Relaxed structures from a DFT study of HCl adsorbed on dried amorphous SiO2, with strained, exposed Si and 1.4 free OH per nm²

They can include metastable forms and reference structures, such as a clean host or a free molecule. Learned potentials proposed many of the starting structures, and made any amorphous part.

A slab (ClH9O58Si29), relaxed in r2SCAN+rVV10 with the first 34 atoms held:
97
Lattice="12.0481 0 0 -0.1842 12.0409 0 0 0 27" pbc="T T F"
H 6.495 8.504 5
H 1.397 2.37 5.221
H 5.891 4.253 5.189
H 11.44 11.547 5.236
O 0.269 11.591 5.618
O 0.771 2.226 5.933
O 8.161 3.645 6.092
H 10.633 4.226 6.212
Si 6.606 3.958 6.436
Si 6.571 8.685 6.449
Si 0.771 0.764 6.654
O 7.192 10.182 6.744
H 2.94 4.14 6.884
Si 9.444 3.98 7.027
O 5.941 2.668 7.147
O 7.549 7.546 7.092
O 5.076 8.57 7.086
O 2.237 0.405 7.21
O 6.488 5.182 7.481
O 9.145 0.083 7.704
O 11.695 0.874 7.784
O 9.067 5.368 7.81
O 3.884 10.753 7.875
O 9.703 2.679 7.951
Si 7.654 6.183 7.968
Si 7.948 10.878 8
Si 3.326 0.06 8.346
Si 10.2 1.178 8.301
Si 4.285 9.267 8.312
O 8.806 9.659 8.647
O 2.967 8.441 8.835
O 6.863 11.426 9.101
O 5.329 9.28 9.562
O 2.308 11.819 9.685
Si 3.071 4.289 8.36
O 3.161 5.882 8.516
O 4.481 1.132 8.638
Si 5.38 2.454 8.632
O 4.434 3.688 9.031
O 1.839 3.635 9.2
O 7.369 6.4 9.546
O 6.701 2.358 9.574
Si 2.872 7.029 9.591
O 10.383 1.065 9.877
O 1.402 6.747 10.214
Si 9.114 9.488 10.256
O 9.145 3.205 10.595
O 10.555 10.106 10.607
O 11.823 3.186 10.732
Si 1.395 3.328 10.74
O 4.085 7.119 10.673
Si 7.04 11.564 10.706
Si 7.719 2.482 10.794
O 8.999 7.968 10.776
Si 10.496 2.313 10.905
Si 7.704 7.005 11.011
Si 5.023 8.425 10.961
Si 1.987 0.289 11.149
O 7.966 10.31 11.077
O 8.162 0.872 11.193
O 2.069 1.925 11.216
O 0.257 11.915 11.415
O 6.437 7.891 11.518
O 5.731 11.887 11.597
O 1.764 4.627 11.669
Si 1.157 6.159 11.716
Si 11.266 10.768 11.916
O 4.253 9.383 11.998
O 6.978 3.077 12.058
O 8.017 5.887 12.132
O 10.367 1.632 12.343
O 11.682 6.081 12.274
O 2.743 11.613 12.251
O 1.848 7.338 12.618
O 0.126 9.604 12.575
Si 9.115 0.54 12.92
O 10.041 11.333 12.87
Si 3.515 10.406 13.018
Si 6.151 0.045 13.265
Si 1.094 8.579 13.39
O 7.548 11.645 13.378
H 11.522 1.878 13.458
Si 7.309 2.706 13.618
Si 8.198 5.682 13.752
O 6.083 1.593 13.863
O 8.637 1.819 13.881
Si 11.372 6.286 13.891
O 2.38 9.532 13.853
O 4.75 11.151 13.85
O 9.768 6.035 14.074
O 7.64 4.191 14.212
O -0.022 7.759 14.302
Cl 0.446 2.045 14.353
O 7.254 6.686 14.594
H 0.053 4.292 14.701
H 7.527 7.599 14.697
O 0.164 5.249 14.788

A slab (ClH9O58Si29), relaxed in r2SCAN+rVV10 with the first 34 atoms held:
97
Lattice="12.0481 0 0 -0.1842 12.0409 0 0 0 27" pbc="T T F"
H 6.495 8.504 5
H 1.397 2.37 5.221
H 5.891 4.253 5.189
H 11.44 11.547 5.236
O 0.269 11.591 5.618
O 0.771 2.226 5.933
O 8.161 3.645 6.092
H 10.633 4.226 6.212
Si 6.606 3.958 6.436
Si 6.571 8.685 6.449
Si 0.771 0.764 6.654
O 7.192 10.182 6.744
H 2.94 4.14 6.884
Si 9.444 3.98 7.027
O 5.941 2.668 7.147
O 7.549 7.546 7.092
O 5.076 8.57 7.086
O 2.237 0.405 7.21
O 6.488 5.182 7.481
O 9.145 0.083 7.704
O 11.695 0.874 7.784
O 9.067 5.368 7.81
O 3.884 10.753 7.875
O 9.703 2.679 7.951
Si 7.654 6.183 7.968
Si 7.948 10.878 8
Si 3.326 0.06 8.346
Si 10.2 1.178 8.301
Si 4.285 9.267 8.312
O 8.806 9.659 8.647
O 2.967 8.441 8.835
O 6.863 11.426 9.101
O 5.329 9.28 9.562
O 2.308 11.819 9.685
Si 2.983 4.295 8.355
O 3.071 5.888 8.519
Si 5.342 2.505 8.634
O 4.484 1.142 8.651
O 4.34 3.699 9.005
O 1.751 3.642 9.208
O 6.599 2.633 9.641
O 7.39 6.406 9.55
Si 2.864 7.04 9.605
O 10.459 1.073 9.87
O 1.411 6.789 10.281
Si 9.113 9.529 10.275
O 9.172 3.243 10.541
O 4.101 7.122 10.661
O 10.53 10.166 10.723
Si 7.069 11.622 10.682
Si 7.735 2.518 10.759
Si 1.375 3.323 10.767
O 9.016 7.998 10.782
O 8.114 0.937 10.878
Si 10.461 2.296 10.921
O 11.815 3.157 10.874
Si 7.74 7.011 11.006
Si 5.05 8.418 10.956
O 7.957 10.339 11.084
Si 2.031 0.294 11.162
O 2.096 1.933 11.23
O 6.458 7.87 11.53
O 0.313 11.915 11.496
O 5.789 11.919 11.642
O 1.784 4.624 11.685
Si 1.215 6.165 11.772
O 4.317 9.384 12.016
Si 11.336 10.763 12.009
O 8.084 5.897 12.134
O 7.216 2.989 12.186
O 10.222 1.598 12.338
O 2.826 11.635 12.252
O 11.75 6.108 12.364
O 0.219 9.563 12.57
O 1.94 7.321 12.682
Si 3.609 10.435 13.024
O 10.246 11.33 13.133
Si 9.321 0.524 13.216
Si 6.256 0.078 13.276
O 7.688 11.707 13.322
Si 1.201 8.585 13.422
Si 7.519 2.654 13.745
Cl 4.554 5.063 13.714
Si 8.277 5.679 13.745
O 2.471 9.564 13.872
O 4.855 11.167 13.865
O 6.247 1.577 13.976
Si 11.414 6.358 13.959
O 9.795 6.171 14.11
O 8.806 1.748 14.23
H 5.493 5.812 14.205
O 7.868 4.172 14.274
H 7.262 7.562 14.443
O 0.092 7.789 14.373
O 7.215 6.611 14.566
O 0.094 5.265 14.906
H 11.733 4.402 15

A slab (ClH9O58Si29), relaxed in r2SCAN+rVV10 with the first 34 atoms held:
97
Lattice="12.0481 0 0 -0.1842 12.0409 0 0 0 27" pbc="T T F"
H 6.495 8.504 5
H 1.397 2.37 5.221
H 5.891 4.253 5.189
H 11.44 11.547 5.236
O 0.269 11.591 5.618
O 0.771 2.226 5.933
O 8.161 3.645 6.092
H 10.633 4.226 6.212
Si 6.606 3.958 6.436
Si 6.571 8.685 6.449
Si 0.771 0.764 6.654
O 7.192 10.182 6.744
H 2.94 4.14 6.884
Si 9.444 3.98 7.027
O 5.941 2.668 7.147
O 7.549 7.546 7.092
O 5.076 8.57 7.086
O 2.237 0.405 7.21
O 6.488 5.182 7.481
O 9.145 0.083 7.704
O 11.695 0.874 7.784
O 9.067 5.368 7.81
O 3.884 10.753 7.875
O 9.703 2.679 7.951
Si 7.654 6.183 7.968
Si 7.948 10.878 8
Si 3.326 0.06 8.346
Si 10.2 1.178 8.301
Si 4.285 9.267 8.312
O 8.806 9.659 8.647
O 2.967 8.441 8.835
O 6.863 11.426 9.101
O 5.329 9.28 9.562
O 2.308 11.819 9.685
Si 2.98 4.296 8.356
O 3.072 5.888 8.524
Si 5.34 2.504 8.632
O 4.485 1.141 8.651
O 4.338 3.698 9.006
O 1.748 3.643 9.208
O 6.599 2.632 9.64
O 7.398 6.401 9.554
Si 2.863 7.042 9.608
O 10.458 1.076 9.871
O 1.41 6.796 10.284
Si 9.116 9.525 10.273
O 9.172 3.243 10.543
O 4.1 7.123 10.667
O 10.536 10.165 10.702
Si 7.069 11.619 10.681
Si 7.737 2.516 10.754
Si 1.377 3.326 10.769
O 9.018 7.997 10.785
O 8.114 0.935 10.879
Si 10.462 2.299 10.922
O 11.817 3.155 10.881
Si 7.743 7.007 11.015
Si 5.052 8.42 10.957
O 7.964 10.342 11.085
Si 2.031 0.299 11.161
O 2.103 1.937 11.227
O 6.46 7.873 11.523
O 0.309 11.929 11.485
O 5.789 11.919 11.639
O 1.791 4.629 11.68
Si 1.211 6.168 11.773
O 4.317 9.39 12.012
Si 11.347 10.759 11.985
O 7.21 2.982 12.182
O 8.079 5.9 12.151
O 10.206 1.6 12.34
O 2.824 11.638 12.251
O 11.747 6.113 12.357
O 0.244 9.567 12.529
O 1.945 7.312 12.692
Si 3.604 10.435 13.023
O 10.242 11.314 13.105
Si 9.321 0.5 13.192
Si 6.249 0.076 13.273
O 7.684 11.709 13.32
Si 1.198 8.587 13.413
Si 7.513 2.655 13.741
Si 8.277 5.689 13.77
O 2.468 9.565 13.868
O 4.85 11.171 13.864
O 6.249 1.576 13.976
Si 11.428 6.355 13.962
O 9.817 6.127 14.117
O 8.805 1.734 14.236
O 7.861 4.16 14.275
O 0.067 7.82 14.348
H 7.33 7.565 14.546
O 7.251 6.612 14.61
O 0.18 5.322 14.898
H 10.227 2.289 15.095
H 11.901 4.427 15.058
Cl 11.412 2.325 15.659

A slab (ClH9O58Si29), relaxed in r2SCAN+rVV10 with the first 34 atoms held:
97
Lattice="12.0481 0 0 -0.1842 12.0409 0 0 0 27" pbc="T T F"
H 6.495 8.504 5
H 1.397 2.37 5.221
H 5.891 4.253 5.189
H 11.44 11.547 5.236
O 0.269 11.591 5.618
O 0.771 2.226 5.933
O 8.161 3.645 6.092
H 10.633 4.226 6.212
Si 6.606 3.958 6.436
Si 6.571 8.685 6.449
Si 0.771 0.764 6.654
O 7.192 10.182 6.744
H 2.94 4.14 6.884
Si 9.444 3.98 7.027
O 5.941 2.668 7.147
O 7.549 7.546 7.092
O 5.076 8.57 7.086
O 2.237 0.405 7.21
O 6.488 5.182 7.481
O 9.145 0.083 7.704
O 11.695 0.874 7.784
O 9.067 5.368 7.81
O 3.884 10.753 7.875
O 9.703 2.679 7.951
Si 7.654 6.183 7.968
Si 7.948 10.878 8
Si 3.326 0.06 8.346
Si 10.2 1.178 8.301
Si 4.285 9.267 8.312
O 8.806 9.659 8.647
O 2.967 8.441 8.835
O 6.863 11.426 9.101
O 5.329 9.28 9.562
O 2.308 11.819 9.685
Si 2.982 4.297 8.355
O 3.082 5.889 8.52
Si 5.342 2.503 8.633
O 4.485 1.14 8.65
O 4.337 3.695 9.007
O 1.746 3.653 9.208
O 6.598 2.634 9.642
O 7.392 6.404 9.552
Si 2.867 7.04 9.604
O 10.458 1.074 9.87
O 1.412 6.79 10.274
Si 9.112 9.527 10.275
O 9.171 3.242 10.545
O 4.099 7.123 10.668
O 10.528 10.166 10.72
Si 7.068 11.621 10.682
Si 7.734 2.516 10.759
Si 1.374 3.325 10.766
O 9.015 7.996 10.784
O 8.114 0.936 10.878
Si 10.46 2.296 10.921
O 11.814 3.155 10.875
Si 7.74 7.008 11.012
Si 5.051 8.422 10.956
O 7.956 10.338 11.085
Si 2.028 0.297 11.16
O 2.106 1.936 11.213
O 6.457 7.874 11.525
O 0.309 11.918 11.486
O 5.788 11.919 11.642
O 1.784 4.627 11.686
Si 1.206 6.167 11.762
O 4.314 9.39 12.012
Si 11.336 10.764 12.003
O 8.07 5.898 12.145
O 7.208 2.982 12.187
O 10.219 1.593 12.337
O 11.736 6.118 12.336
O 2.82 11.64 12.256
O 0.224 9.564 12.557
O 1.937 7.311 12.684
Si 3.602 10.435 13.023
O 10.245 11.326 13.129
Si 9.32 0.518 13.216
Si 6.253 0.078 13.276
O 7.685 11.705 13.324
Si 1.193 8.581 13.417
Si 7.525 2.652 13.747
Si 8.261 5.689 13.764
Si 11.413 6.348 13.94
O 2.466 9.56 13.869
O 4.847 11.173 13.865
O 6.245 1.578 13.979
O 9.804 6.136 14.103
O 8.809 1.744 14.229
Cl 0.595 2.029 14.312
O 7.84 4.17 14.277
O 0.075 7.79 14.36
H 7.297 7.577 14.481
O 7.242 6.627 14.599
H 11.93 4.342 14.792
H 1.69 2.326 14.912
O 0.144 5.266 14.859
